Relaxed structures from a DFT study of interstitial H in amorphous In-Ga-Zn oxide (In:Ga:Zn = 1:4:1)

They can include metastable forms and reference structures, such as a clean host or a free molecule. Learned potentials proposed many of the starting structures, and made any amorphous part.

A periodic cell (Ga48HIn12O102Zn12, charge -1), relaxed in r2SCAN:
175
Lattice="12.8658 0 0 0 12.8658 0 0 0 12.8658" pbc="T T T"
Zn 3.348 7.804 0.022
O 10.273 1.596 0.101
O 4.741 6.411 0.086
O 7.425 1.886 0.412
O 12.503 3.55 0.408
Ga 9.744 6.685 0.395
Ga 8.771 0.608 0.621
Zn 8.062 10.024 0.591
Ga 4.101 11.566 0.639
O 4.151 0.674 0.689
O 1.767 6.96 0.7
In 6.612 7.182 0.699
Ga 7.999 3.853 0.76
Zn 4.725 4.586 0.796
O 9.678 4.787 0.903
O 11.521 6.982 0.853
O 0.145 9.294 0.912
O 2.205 11.757 1.033
Ga 5.747 1.578 1.229
O 6.41 9.203 1.195
Ga 11.509 2.253 1.304
Zn 12.058 5.188 1.276
In 1.969 0.989 1.414
O 6.728 5.172 1.511
O 12.75 0.982 1.817
O 3.122 4.475 1.906
Ga 1.964 5.856 2.144
O 9.311 9.942 2.064
O 5.36 3.073 2.208
O 9.094 6.926 2.244
O 9.316 0.333 2.401
O 4.45 11.325 2.473
O 8.152 3.314 2.634
Ga 12.547 9.556 2.611
O 11.79 11.293 2.639
O 6.424 0.554 2.659
Ga 5.367 9.637 2.723
Ga 9.944 11.503 2.719
O 0.37 5.275 2.794
O 10.984 3.081 2.851
Zn 2.578 10.96 2.954
O 2.353 2.097 3.112
In 9.512 4.944 3.097
Ga 9.587 8.427 3.101
Ga 3.796 3.251 3.237
Ga 6.54 4.237 3.347
O 2.871 6.987 3.326
Ga 12.772 12.695 3.259
O 1.336 9.636 3.429
H 5.437 7.967 3.526
O 11.288 8.763 3.695
O 1.663 12.537 3.657
In 8.076 1.475 3.811
O 5.785 7.053 3.821
O 6.503 10.726 3.929
Ga 5.602 12.35 3.94
O 4.803 4.534 4.192
Ga 4.197 6.195 4.318
O 7.722 5.406 4.362
Ga 2.03 8.245 4.447
Ga 11.309 2.243 4.457
O 8.328 8.595 4.49
O 9.471 11.384 4.522
Ga 2.78 0.88 4.583
O 4.34 1.897 4.571
O 10.681 5.656 4.602
O 11.771 0.425 4.66
O 0.431 7.461 4.812
O 6.924 3.006 4.932
In 12.798 5.413 4.856
Ga 7.943 10.366 4.945
O 4.01 12.251 5.01
Ga 7.305 7.113 5.051
O 9.639 2.05 5.183
O 6.796 0.341 5.301
O 12.507 3.268 5.339
O 3.25 9.246 5.405
Ga 12.022 8.694 5.512
Ga 10.913 11.856 5.617
Ga 5.735 1.878 5.75
O 12.171 10.562 5.785
O 1.772 4.814 5.922
O 3.539 6.753 5.9
Zn 7.713 4.354 6.135
O 1.953 1.509 6.183
Ga 3.492 10.932 6.191
Ga 1.124 3.178 6.404
Ga 10.23 6.001 6.4
O 6.184 7.652 6.478
O 10.638 8.044 6.531
O 8.489 6.728 6.591
Ga 4.447 8.281 6.637
O 1.756 11.496 6.631
O 8.01 10.584 6.756
O 12.003 5.768 6.934
Ga 9.744 2.484 7.01
O 9.453 4.299 7.002
Zn 7.965 12.667 6.97
O 0.477 8.607 7.051
O 10.167 12.518 7.12
Zn 9.071 8.842 7.186
O 4.814 10.09 7.159
Ga 2.696 5.892 7.304
O 5.158 2.222 7.431
Ga 1.879 0.266 7.54
O 6.456 5.014 7.464
Ga 0.529 10.363 7.491
O 8.226 1.654 7.614
O 11.243 1.97 7.945
Ga 7.147 6.747 7.929
Ga 12.721 7.125 7.933
O 3.531 4.419 8.068
O 3.85 7.534 8.23
O 3.53 12.549 8.21
O 0.906 3.264 8.252
O 6.429 12.526 8.253
Ga 5.342 3.939 8.413
In 6.457 10.412 8.385
Ga 11.424 12.799 8.447
O 7.664 8.633 8.547
O 1.415 6.338 8.6
O 12.028 10.911 8.594
O 0.475 0.355 8.678
Ga 5 0.853 8.724
Ga 12.066 3.225 8.992
O 1.941 10.047 8.994
Ga 2.474 3.494 9.243
Ga 7.938 1.686 9.416
O 11.711 7.689 9.379
Ga 3.065 8.617 9.448
O 3.419 1.991 9.573
O 6.351 2.619 9.645
O 11.184 4.707 9.586
O 7.863 6.347 9.599
Ga 3.146 11.378 9.626
O 9.275 2.795 10.03
O 4.358 10.001 9.951
O 5.171 4.855 10.125
O 10.89 0.064 10.213
In 9.016 4.801 10.268
In 11.905 9.705 10.316
O 5.111 0.213 10.509
Ga 11.575 6.253 10.514
O 6.951 10.49 10.481
O 8.114 0.301 10.605
Zn 1.711 6.165 10.572
In 8.249 8.296 10.596
O 12.452 2.333 10.656
O 9.84 9.78 10.665
In 0.412 0.25 10.805
O 1.947 4.196 10.859
Zn 4.958 6.569 10.866
O 3.14 7.429 10.871
Zn 9.526 11.665 10.963
Zn 10.497 1.773 11.069
O 2.42 12.245 11.059
Ga 6.635 12.217 11.109
Ga 6.061 3.64 11.173
O 6.111 8.075 11.343
O 0.644 8.736 11.33
O 9.955 6.37 11.366
In 3.665 1.355 11.537
O 0.103 6.047 11.643
Ga 5.355 9.757 11.551
O 12.62 11.366 11.602
Ga 0.711 3.284 11.847
O 7.604 4.345 11.862
O 1.645 1.684 12.295
O 4.92 2.944 12.414
In 1.394 10.427 12.45
O 5.668 11.388 12.522
O 8.438 7.977 12.731
O 3.612 9.761 12.689
Ga 0.181 7.641 12.828
O 8.602 11.789 12.765

A periodic cell (Ga48HIn12O102Zn12, charge -1), relaxed in HSE06:
175
Lattice="12.8658 0 0 0 12.8658 0 0 0 12.8658" pbc="T T T"
Zn 3.345 7.819 0.025
O 10.279 1.597 0.108
O 4.745 6.425 0.072
O 7.429 1.892 0.439
O 12.497 3.555 0.389
Ga 9.754 6.676 0.409
Ga 8.779 0.617 0.63
Zn 8.085 10.03 0.598
Ga 4.117 11.576 0.618
O 4.171 0.681 0.662
O 1.77 6.99 0.736
In 6.603 7.198 0.665
Ga 7.984 3.868 0.775
Zn 4.722 4.6 0.796
O 11.532 6.98 0.849
O 9.66 4.791 0.925
O 0.145 9.313 0.923
O 2.217 11.771 1.014
O 6.413 9.221 1.133
Ga 5.753 1.576 1.24
Ga 11.514 2.261 1.301
Zn 12.088 5.195 1.276
In 1.972 0.985 1.39
O 6.721 5.197 1.514
O 12.761 0.993 1.805
O 3.124 4.484 1.91
O 9.308 9.939 2.088
O 5.364 3.079 2.201
Ga 1.974 5.865 2.158
O 9.127 6.934 2.258
O 9.291 0.337 2.418
O 4.462 11.332 2.445
O 8.141 3.333 2.648
Ga 12.548 9.577 2.62
O 11.781 11.307 2.639
O 6.411 0.572 2.682
Ga 5.353 9.615 2.678
Ga 9.934 11.511 2.715
O 10.977 3.07 2.847
O 0.384 5.276 2.804
Zn 2.585 10.973 2.93
O 2.386 2.071 3.072
In 9.499 4.959 3.1
Ga 9.598 8.431 3.123
Ga 3.802 3.248 3.224
Ga 12.769 12.71 3.245
Ga 6.536 4.255 3.348
O 2.863 6.967 3.369
O 1.346 9.643 3.42
H 5.434 7.941 3.526
O 1.654 12.536 3.647
O 11.301 8.771 3.7
In 8.061 1.49 3.813
O 5.771 7.057 3.877
O 6.507 10.717 3.915
Ga 5.607 12.329 3.932
O 4.8 4.534 4.174
O 7.716 5.416 4.366
Ga 4.196 6.188 4.351
Ga 2.022 8.255 4.438
Ga 11.291 2.242 4.453
O 8.334 8.592 4.508
O 9.477 11.374 4.519
O 11.767 0.428 4.644
Ga 2.777 0.872 4.564
O 4.313 1.914 4.59
O 10.685 5.639 4.595
O 0.434 7.465 4.827
O 6.915 3.008 4.932
In 12.796 5.418 4.855
Ga 7.943 10.368 4.933
O 4.003 12.233 4.987
Ga 7.303 7.119 5.071
O 9.629 2.029 5.187
O 6.781 0.347 5.302
O 12.495 3.267 5.325
O 3.247 9.208 5.427
Ga 12.023 8.695 5.524
Ga 10.919 11.855 5.605
Ga 5.723 1.883 5.74
O 12.168 10.559 5.798
O 1.758 4.793 5.919
O 3.573 6.714 5.949
Zn 7.71 4.358 6.135
O 1.928 1.491 6.157
Ga 3.493 10.907 6.169
Ga 1.103 3.159 6.39
Ga 10.231 5.988 6.388
O 6.196 7.65 6.512
O 10.636 8.037 6.524
O 8.496 6.715 6.592
O 1.763 11.467 6.626
Ga 4.45 8.261 6.668
O 8.001 10.583 6.744
O 12 5.772 6.925
Ga 9.739 2.471 7.012
O 9.458 4.283 6.975
Zn 7.939 12.671 6.976
O 0.461 8.603 7.067
O 10.179 12.506 7.11
Zn 9.072 8.839 7.179
O 4.812 10.085 7.157
Ga 2.675 5.854 7.296
O 5.174 2.225 7.431
Ga 1.859 0.245 7.506
O 6.472 5.011 7.482
Ga 0.531 10.352 7.508
O 8.243 1.635 7.65
Ga 7.174 6.735 7.941
Ga 12.714 7.116 7.936
O 11.231 1.966 7.954
O 3.532 4.412 8.078
O 0.9 3.239 8.237
O 3.505 12.565 8.2
O 3.855 7.554 8.265
O 6.415 12.509 8.274
Ga 5.346 3.942 8.419
In 6.464 10.394 8.358
Ga 11.41 12.777 8.447
O 0.459 0.333 8.649
O 1.411 6.319 8.585
O 7.678 8.631 8.55
O 12.03 10.894 8.61
Ga 4.978 0.853 8.701
Ga 12.069 3.206 8.995
O 1.945 10.062 8.999
Ga 2.461 3.484 9.23
Ga 7.941 1.699 9.446
O 11.729 7.673 9.396
Ga 3.073 8.646 9.461
O 3.422 2.006 9.576
O 11.21 4.687 9.61
O 7.921 6.351 9.598
Ga 3.144 11.401 9.624
O 6.355 2.631 9.653
O 4.347 10.027 9.966
O 9.275 2.803 10.064
O 5.192 4.877 10.116
O 10.866 0.051 10.202
In 9.032 4.801 10.31
In 11.894 9.699 10.325
O 6.944 10.492 10.445
O 5.065 0.22 10.478
Ga 11.594 6.238 10.529
O 8.084 0.309 10.637
Zn 1.713 6.167 10.555
In 8.248 8.297 10.591
O 12.471 2.297 10.653
O 9.837 9.765 10.676
In 0.418 0.235 10.767
O 1.917 4.191 10.835
Zn 4.933 6.588 10.852
O 3.121 7.449 10.877
Zn 9.522 11.658 10.995
Ga 6.585 12.218 11.019
O 2.401 12.268 11.043
Zn 10.506 1.755 11.074
Ga 6.061 3.659 11.168
O 6.114 8.086 11.322
O 9.989 6.329 11.394
O 0.626 8.767 11.35
In 3.673 1.387 11.532
Ga 5.36 9.765 11.55
O 12.617 11.381 11.592
O 0.127 6.076 11.652
Ga 0.715 3.266 11.843
O 7.601 4.343 11.874
O 1.675 1.703 12.3
O 4.915 2.969 12.399
In 1.373 10.446 12.458
O 5.672 11.409 12.478
O 8.438 7.936 12.716
O 3.612 9.782 12.682
Ga 0.189 7.657 12.84
O 8.695 11.783 12.814

A periodic cell (Ga48HIn12O102Zn12, charge -1), relaxed in r2SCAN:
175
Lattice="12.8658 0 0 0 12.8658 0 0 0 12.8658" pbc="T T T"
O 10.341 1.578 0.058
O 4.71 6.444 0.077
Zn 3.382 7.975 0.171
Ga 9.802 6.659 0.332
In 0.625 10.366 0.253
O 12.523 3.533 0.37
O 7.431 1.968 0.454
Ga 8.8 0.719 0.614
In 6.64 7.153 0.58
O 4.185 0.554 0.68
Ga 4.164 11.405 0.653
Ga 7.987 3.886 0.786
Zn 4.68 4.627 0.809
O 1.746 7.04 0.823
Zn 7.599 10.463 0.782
O 11.588 6.869 0.884
O 9.688 4.807 0.962
O 2.229 11.611 0.998
Ga 5.707 1.604 1.218
Ga 11.62 2.164 1.254
In 2.041 0.861 1.395
Zn 11.852 4.977 1.467
O 6.693 5.178 1.507
O 6.492 9.031 1.469
O 12.811 0.862 1.768
O 3.072 4.505 1.908
O 9.107 10.131 2.008
O 3.666 8.835 2.146
Ga 1.881 5.839 2.213
O 9.075 7.011 2.166
O 5.313 3.06 2.273
O 9.288 0.421 2.394
Ga 12.496 9.549 2.506
O 4.511 11.182 2.515
O 6.399 0.524 2.628
H 3.243 8.095 2.639
O 8.138 3.389 2.684
O 11.712 11.329 2.686
Ga 9.895 11.592 2.736
O 11.058 3.042 2.761
O 0.319 5.172 2.826
Ga 5.364 9.33 2.885
Zn 2.577 10.735 2.878
O 2.405 2.054 3.045
Ga 9.434 8.572 2.965
In 9.356 5.112 3.126
Ga 3.744 3.344 3.286
Ga 6.47 4.271 3.338
Ga 12.824 12.647 3.285
O 2.66 6.951 3.514
O 11.151 8.836 3.582
O 1.157 9.638 3.57
O 1.734 12.464 3.583
In 8.013 1.516 3.811
Ga 5.574 12.245 3.85
O 5.613 7.667 3.86
O 4.779 4.777 4.079
O 6.343 10.556 4.08
O 7.555 5.554 4.329
Ga 4.261 6.473 4.309
Ga 11.273 2.221 4.38
Ga 2.797 0.882 4.527
O 8.347 8.657 4.49
O 9.383 11.469 4.527
O 10.608 5.652 4.606
O 11.793 0.424 4.652
O 4.207 2.113 4.726
O 0.216 7.414 4.747
Ga 1.818 8.273 4.666
O 6.861 3.064 4.932
In 12.715 5.351 4.852
Ga 7.187 7.266 4.991
Ga 7.902 10.398 4.984
O 4.04 12.326 5.002
O 9.621 2.035 5.142
O 6.762 0.351 5.245
O 3.273 9.233 5.304
O 12.411 3.24 5.359
Ga 11.864 8.714 5.379
Ga 10.875 11.884 5.596
Ga 5.7 1.88 5.755
O 1.76 4.685 5.799
O 12.09 10.544 5.778
O 3.53 6.773 5.977
O 1.868 1.413 6.111
Zn 7.662 4.432 6.111
Ga 3.503 10.928 6.095
Ga 1.074 3.071 6.337
Ga 10.199 6.031 6.413
O 6.159 7.631 6.491
O 8.475 6.787 6.559
O 10.662 8.078 6.601
O 1.77 11.438 6.604
Ga 4.445 8.285 6.715
O 8.011 10.609 6.782
O 9.421 4.321 6.939
O 12 5.783 6.902
O 0.636 8.606 6.877
Ga 9.756 2.515 6.96
Zn 7.946 12.694 6.971
Ga 2.668 5.669 7.141
O 4.818 10.113 7.067
O 10.171 12.518 7.125
Zn 9.039 8.854 7.189
Ga 0.5 10.331 7.419
Ga 1.883 0.21 7.501
O 5.255 2.195 7.481
O 6.476 5.033 7.513
O 8.247 1.68 7.587
Ga 12.821 7.158 7.797
O 11.25 1.974 7.904
Ga 7.156 6.768 7.932
O 3.582 4.348 8.025
O 0.961 3.215 8.194
O 3.52 12.544 8.211
O 6.403 12.514 8.2
O 1.512 6.312 8.444
O 4.102 7.617 8.395
In 6.394 10.435 8.395
Ga 11.454 12.808 8.413
Ga 5.396 3.918 8.457
O 7.607 8.664 8.536
O 0.484 0.339 8.643
O 12.057 10.883 8.574
Ga 5.019 0.808 8.761
Ga 12.119 3.192 8.951
O 1.894 10.002 9.075
Ga 2.538 3.39 9.185
O 11.956 7.701 9.347
Ga 7.984 1.743 9.391
O 11.225 4.694 9.438
Ga 3.136 8.662 9.483
O 3.587 1.992 9.587
O 7.994 6.406 9.565
Ga 3.073 11.378 9.636
O 6.438 2.704 9.691
O 4.425 10.112 9.841
O 9.323 2.829 10.047
O 10.982 0.08 10.193
O 5.154 4.879 10.163
In 9.049 4.827 10.28
In 11.939 9.696 10.298
Zn 1.879 6.065 10.387
Ga 11.687 6.193 10.365
O 8.212 0.282 10.454
O 6.993 10.51 10.494
O 5.264 0.225 10.596
O 12.524 2.347 10.626
In 8.224 8.38 10.575
O 9.868 9.808 10.604
In 0.452 0.241 10.799
O 2.055 4.128 10.793
Zn 4.875 6.622 10.861
O 3.044 7.497 10.924
Zn 9.587 11.69 10.9
Zn 10.564 1.789 11.03
O 2.451 12.435 10.954
Ga 6.067 3.684 11.221
Ga 6.802 12.244 11.22
O 6.115 8.093 11.321
O 10.164 6.262 11.357
In 3.702 1.306 11.546
O 0.246 5.873 11.466
Ga 5.402 9.805 11.452
O 12.563 11.389 11.629
Ga 0.779 3.307 11.835
O 0.298 8.766 11.757
O 7.623 4.408 11.887
O 1.698 1.714 12.334
O 4.953 2.925 12.476
O 3.85 9.821 12.512
O 8.449 7.792 12.602
Ga 0.205 7.236 12.735
O 5.919 11.34 12.69
O 8.509 11.952 12.682

A periodic cell (Ga48HIn12O102Zn12, charge -1), relaxed in HSE06:
175
Lattice="12.8658 0 0 0 12.8658 0 0 0 12.8658" pbc="T T T"
O 10.345 1.606 0.072
O 4.728 6.458 0.071
Zn 3.396 7.995 0.168
In 0.564 10.409 0.264
O 12.519 3.538 0.351
Ga 9.809 6.65 0.35
O 7.447 1.96 0.482
O 4.223 0.544 0.643
Ga 8.822 0.717 0.622
In 6.647 7.155 0.576
Ga 4.227 11.424 0.634
Ga 7.992 3.882 0.795
Zn 4.684 4.629 0.803
O 1.753 7.072 0.833
Zn 7.661 10.454 0.764
O 11.595 6.872 0.881
O 9.682 4.812 0.989
O 2.251 11.605 0.954
Ga 5.722 1.598 1.219
Ga 11.636 2.169 1.253
In 2.054 0.834 1.382
O 6.506 9.037 1.44
Zn 11.873 4.981 1.466
O 6.701 5.186 1.501
O 12.822 0.855 1.744
O 3.075 4.513 1.902
O 9.108 10.103 2.07
Ga 1.893 5.85 2.204
O 9.103 7.026 2.183
O 3.694 8.845 2.15
O 5.321 3.062 2.257
O 9.275 0.443 2.422
Ga 12.485 9.582 2.532
O 4.54 11.189 2.49
H 3.286 8.097 2.63
O 6.39 0.543 2.655
O 8.139 3.403 2.697
O 11.69 11.347 2.719
Ga 9.871 11.606 2.719
O 11.083 3.031 2.764
O 0.331 5.206 2.833
Zn 2.586 10.743 2.815
Ga 5.395 9.337 2.864
O 2.441 2.03 3.008
Ga 9.474 8.563 3.017
In 9.338 5.134 3.129
Ga 3.753 3.337 3.261
Ga 6.473 4.275 3.329
Ga 12.817 12.669 3.273
O 2.692 6.953 3.497
O 1.181 9.636 3.535
O 11.191 8.822 3.62
O 1.727 12.465 3.554
In 8.009 1.529 3.817
O 5.62 7.68 3.864
Ga 5.576 12.245 3.85
O 4.783 4.776 4.05
O 6.351 10.562 4.07
O 7.543 5.565 4.323
Ga 4.281 6.47 4.308
Ga 11.259 2.229 4.389
Ga 2.795 0.875 4.503
O 8.351 8.656 4.514
O 9.381 11.473 4.521
O 11.8 0.439 4.648
O 10.609 5.638 4.596
Ga 1.841 8.271 4.604
O 4.194 2.116 4.72
O 0.259 7.418 4.804
O 6.858 3.07 4.928
In 12.713 5.362 4.854
Ga 7.181 7.272 5.001
Ga 7.911 10.403 4.969
O 4.027 12.309 4.979
O 9.612 2.03 5.156
O 6.75 0.364 5.256
O 3.254 9.209 5.335
O 12.405 3.251 5.351
Ga 11.902 8.72 5.439
Ga 10.882 11.887 5.57
Ga 5.688 1.896 5.737
O 1.745 4.683 5.807
O 12.09 10.556 5.801
O 3.563 6.742 5.974
O 1.85 1.407 6.075
Zn 7.654 4.447 6.11
Ga 3.488 10.917 6.083
Ga 1.063 3.067 6.322
Ga 10.193 6.025 6.398
O 8.464 6.764 6.546
O 6.155 7.628 6.503
O 10.637 8.063 6.583
O 1.762 11.416 6.602
Ga 4.436 8.277 6.713
O 7.987 10.606 6.77
O 9.415 4.313 6.926
O 11.982 5.783 6.899
O 0.554 8.615 6.944
Ga 9.741 2.513 6.975
Zn 7.922 12.703 6.971
Ga 2.66 5.672 7.132
O 4.811 10.116 7.059
O 10.158 12.499 7.097
Zn 9.027 8.848 7.176
Ga 1.846 0.202 7.456
O 5.257 2.208 7.466
O 6.478 5.029 7.531
Ga 0.503 10.336 7.48
O 8.266 1.655 7.644
Ga 12.795 7.134 7.825
O 11.23 1.964 7.914
Ga 7.172 6.755 7.931
O 3.578 4.366 8.032
O 0.961 3.17 8.18
O 3.485 12.578 8.186
In 6.4 10.421 8.348
O 6.407 12.517 8.254
O 1.495 6.29 8.436
O 4.047 7.645 8.384
Ga 11.4 12.782 8.401
Ga 5.387 3.92 8.464
O 7.606 8.646 8.532
O 0.434 0.304 8.583
O 12.034 10.865 8.616
Ga 4.984 0.826 8.726
Ga 12.133 3.149 8.959
O 1.895 10.045 9.073
Ga 2.523 3.402 9.171
Ga 7.98 1.73 9.44
O 11.931 7.665 9.377
O 11.263 4.648 9.479
O 8.045 6.393 9.549
Ga 3.127 8.701 9.488
O 3.6 2.035 9.584
Ga 3.08 11.427 9.633
O 6.421 2.682 9.697
O 4.399 10.134 9.851
O 9.317 2.824 10.069
O 10.92 0.072 10.174
O 5.177 4.889 10.162
In 9.058 4.813 10.306
In 11.89 9.661 10.313
Zn 1.872 6.084 10.38
Ga 11.694 6.157 10.397
O 6.97 10.517 10.43
O 5.135 0.182 10.54
O 8.154 0.324 10.606
O 12.554 2.282 10.633
In 8.234 8.341 10.561
O 9.837 9.778 10.62
In 0.389 0.183 10.719
O 2.009 4.134 10.764
Zn 4.867 6.63 10.862
O 3.045 7.521 10.918
O 2.387 12.491 10.911
Zn 10.568 1.783 11.045
Zn 9.598 11.672 11.02
Ga 6.683 12.244 11.083
Ga 6.072 3.682 11.215
O 6.138 8.093 11.292
O 10.175 6.21 11.386
Ga 5.431 9.797 11.425
In 3.679 1.345 11.537
O 0.265 5.919 11.485
O 12.497 11.395 11.631
Ga 0.797 3.274 11.844
O 0.276 8.803 11.775
O 7.63 4.382 11.89
O 1.772 1.773 12.393
O 4.961 2.93 12.464
O 3.93 9.836 12.524
O 8.448 7.747 12.588
O 6.001 11.374 12.648
Ga 0.211 7.271 12.748
O 8.75 11.888 12.821

A periodic cell (Ga48In12O102Zn12), relaxed in r2SCAN:
174
Lattice="12.8658 0 0 0 12.8658 0 0 0 12.8658" pbc="T T T"
O 10.338 1.583 0.003
Ga 0.249 7.277 0.018
O 4.78 6.428 0.148
O 12.539 3.565 0.334
Ga 9.808 6.68 0.364
O 7.456 2.001 0.471
Zn 3.48 7.898 0.523
Ga 8.802 0.742 0.587
O 4.258 0.615 0.694
In 6.709 7.15 0.698
Ga 8.03 3.893 0.829
Zn 4.753 4.599 0.827
Zn 7.501 10.466 0.843
Ga 4.216 11.501 0.754
O 1.795 6.9 0.876
O 11.577 6.899 0.941
O 9.72 4.826 1.005
O 2.303 11.762 1.051
Ga 11.605 2.204 1.192
In 2.077 0.992 1.344
Ga 5.78 1.6 1.273
Zn 11.827 4.983 1.471
O 6.712 5.143 1.542
O 6.381 9.027 1.528
O 12.851 0.928 1.631
O 3.097 4.258 1.791
O 9.009 10.133 2.017
Ga 1.925 5.582 2.138
O 8.921 6.995 2.159
O 5.383 3.018 2.346
O 3.572 8.684 2.324
O 9.289 0.456 2.357
O 11.64 11.382 2.398
O 1.029 9.508 2.488
O 6.445 0.472 2.649
O 4.526 11.197 2.551
O 11.051 3.049 2.711
O 8.18 3.398 2.729
Ga 9.816 11.613 2.675
O 0.322 5.07 2.802
Zn 2.548 10.814 2.947
Ga 9.333 8.553 2.959
Ga 5.221 9.285 2.964
O 2.415 2.007 3.081
Ga 12.263 9.805 3.149
Ga 12.788 12.692 3.09
In 9.397 5.13 3.165
Ga 3.791 3.291 3.311
Ga 6.504 4.267 3.384
O 2.595 6.544 3.571
Ga 2.001 8.311 3.623
O 11.003 8.639 3.619
O 1.625 12.42 3.655
In 8.038 1.515 3.829
Ga 5.566 12.231 3.893
O 5.602 7.652 3.981
O 4.791 4.766 4.081
O 6.287 10.532 4.156
Ga 11.314 2.281 4.344
Ga 4.235 6.463 4.34
O 7.598 5.541 4.384
O 11.773 0.449 4.471
Ga 2.758 0.842 4.549
O 8.308 8.652 4.524
O 9.383 11.479 4.488
O 10.706 5.684 4.596
O 0.428 7.679 4.57
O 2.918 9.623 4.624
O 4.175 2.104 4.776
In -0.001 5.558 4.79
O 6.886 3.058 4.969
Ga 7.202 7.246 5.018
Ga 7.898 10.403 4.97
O 12.202 10.513 5.029
O 4.012 12.33 5.049
O 9.668 2.028 5.127
O 6.739 0.363 5.257
O 12.429 3.323 5.321
Ga 10.988 11.867 5.437
Ga 12.077 8.688 5.56
Ga 5.687 1.897 5.764
O 1.786 4.719 5.815
Ga 3.382 10.794 5.916
O 1.832 1.405 6.124
Zn 7.743 4.4 6.139
O 3.584 6.88 6.055
Ga 1.057 3.098 6.315
Ga 10.287 6.008 6.403
O 8.603 6.774 6.608
O 6.303 7.581 6.594
O 10.73 8.184 6.66
O 1.772 11.364 6.742
O 12.113 5.915 6.845
O 7.979 10.645 6.776
Ga 9.833 2.469 6.941
O 9.522 4.284 6.927
Zn 7.84 12.672 6.932
Ga 4.617 8.094 6.955
O 0.552 8.67 7.011
O 4.604 9.935 7.015
O 10.439 12.364 7.05
Ga 2.661 5.695 7.137
Zn 9.082 8.892 7.195
Ga 1.928 0.203 7.501
O 5.295 2.22 7.505
O 8.349 1.571 7.576
O 6.606 4.998 7.581
O 11.32 1.944 7.899
Ga 12.847 7.186 7.942
Ga 0.802 10.238 7.853
O 3.623 4.393 8.029
Ga 7.311 6.728 7.99
O 0.99 3.25 8.18
O 6.331 12.457 8.177
O 3.547 12.583 8.269
In 6.365 10.394 8.374
Ga 11.576 12.729 8.415
Ga 5.434 3.949 8.483
O 1.611 6.421 8.497
O 7.663 8.697 8.558
O 0.571 0.314 8.698
O 4.359 7.521 8.657
O 12.16 10.81 8.678
Ga 5.056 0.845 8.783
Ga 12.143 3.205 8.934
Ga 2.569 3.415 9.17
O 2.022 9.955 9.286
Ga 8.038 1.756 9.363
O 11.308 4.749 9.421
O 12.034 7.731 9.513
O 3.592 1.997 9.611
Ga 3.278 8.596 9.605
O 6.467 2.659 9.707
O 8.055 6.443 9.65
Ga 3.239 11.429 9.667
O 4.516 10.102 9.861
O 9.382 2.849 9.985
O 11.029 0.047 10.181
O 5.22 4.872 10.194
In 9.104 4.836 10.314
O 8.227 0.278 10.406
Zn 1.919 6.103 10.473
Ga 11.74 6.183 10.472
In 11.926 9.723 10.501
O 7.015 10.507 10.509
O 5.273 0.186 10.61
O 12.543 2.368 10.614
In 8.196 8.447 10.623
O 9.874 9.844 10.695
In 0.498 0.306 10.825
O 2.068 4.163 10.767
Zn 9.561 11.718 10.838
Zn 4.909 6.604 10.943
Zn 10.589 1.769 10.976
O 3.074 7.512 11.06
O 2.505 12.277 11.089
Ga 6.148 3.677 11.235
Ga 6.843 12.23 11.239
O 10.21 6.209 11.431
O 6.102 8.124 11.408
Ga 5.391 9.805 11.52
In 3.793 1.363 11.571
O 0.301 5.928 11.567
O 12.764 11.403 11.646
Ga 0.795 3.356 11.808
O 7.698 4.388 11.911
O 0.349 8.865 12.007
O 1.749 1.735 12.246
In 1.587 10.503 12.425
O 5.018 2.942 12.483
O 8.465 7.815 12.617
O 3.68 9.876 12.556
O 5.854 11.277 12.689
O 8.372 11.995 12.671
